Relaxed structures from a DFT study of atomic F adsorbed on bare MgO(100)

They can include metastable forms and reference structures, such as a clean host or a free molecule. Learned potentials proposed many of the starting structures, and made any amorphous part.

A slab (FMg48O48, net moment 1 μB), relaxed in r2SCAN+rVV10 with the first 32 atoms held:
97
Lattice="11.8655 0 0 0 11.8655 0 0 0 21" pbc="T T F"
O 1.464 1.476 5
O 4.431 1.476 5
O 7.397 1.476 5
O 10.364 1.476 5
Mg 2.948 2.96 5.04
Mg 5.915 2.96 5.04
Mg 8.881 2.96 5.04
Mg 11.847 2.96 5.04
O 1.464 4.442 5
O 4.431 4.442 5
O 7.397 4.442 5
O 10.364 4.442 5
Mg 2.948 5.926 5.04
Mg 5.915 5.926 5.04
Mg 8.881 5.926 5.04
Mg 11.847 5.926 5.04
O 1.464 7.408 5
O 4.431 7.408 5
O 7.397 7.408 5
O 10.364 7.408 5
Mg 2.948 8.892 5.04
Mg 5.915 8.892 5.04
Mg 8.881 8.892 5.04
Mg 11.847 8.892 5.04
O 1.464 10.375 5
O 4.431 10.375 5
O 7.397 10.375 5
O 10.364 10.375 5
Mg 2.948 11.859 5.04
Mg 5.915 11.859 5.04
Mg 8.881 11.859 5.04
Mg 11.847 11.859 5.04
O 2.948 0 7.136
Mg 1.478 1.476 7.091
Mg 4.418 1.476 7.091
Mg 7.399 1.476 7.118
Mg 10.362 1.476 7.118
O 2.948 2.953 7.137
O 5.923 2.964 7.113
O 8.881 2.963 7.116
O 11.838 2.964 7.113
Mg 1.476 4.431 7.139
Mg 4.42 4.431 7.139
Mg 7.399 4.451 7.115
Mg 10.362 4.451 7.115
O 2.948 5.923 7.128
O 5.913 5.924 7.124
O 8.881 5.929 7.118
O 11.848 5.924 7.124
Mg 1.466 7.409 7.125
Mg 4.429 7.409 7.125
Mg 7.394 7.409 7.122
Mg 10.367 7.409 7.122
O 2.948 8.895 7.128
O 5.913 8.893 7.124
O 8.881 8.889 7.118
O 11.848 8.893 7.124
Mg 1.476 10.387 7.139
Mg 4.42 10.387 7.139
Mg 7.399 10.367 7.115
Mg 10.362 10.367 7.115
O 5.924 11.854 7.113
O 8.881 11.855 7.115
O 11.838 11.854 7.113
O 1.312 1.476 9.122
O 4.583 1.476 9.121
O 7.418 1.476 9.232
O 10.344 1.476 9.232
Mg 5.952 2.988 9.197
Mg 8.881 2.964 9.196
Mg 11.809 2.989 9.197
O 7.406 4.448 9.236
O 10.355 4.449 9.236
Mg 2.948 5.92 9.213
Mg 5.912 5.93 9.207
Mg 8.881 5.931 9.201
Mg 11.85 5.93 9.207
O 1.465 7.409 9.244
O 4.431 7.409 9.243
O 7.398 7.409 9.241
O 10.364 7.409 9.241
Mg 2.948 8.899 9.213
Mg 5.911 8.888 9.207
Mg 8.881 8.888 9.201
Mg 11.85 8.888 9.207
O 7.406 10.369 9.236
O 10.355 10.369 9.236
Mg 5.952 11.829 9.196
Mg 11.809 11.828 9.197
Mg 8.881 11.853 9.196
O 1.458 4.435 9.261
O 4.438 4.435 9.261
O 1.458 10.383 9.261
O 4.438 10.383 9.261
Mg 2.948 0.021 9.361
Mg 2.948 2.932 9.36
F 2.946 1.478 10.821
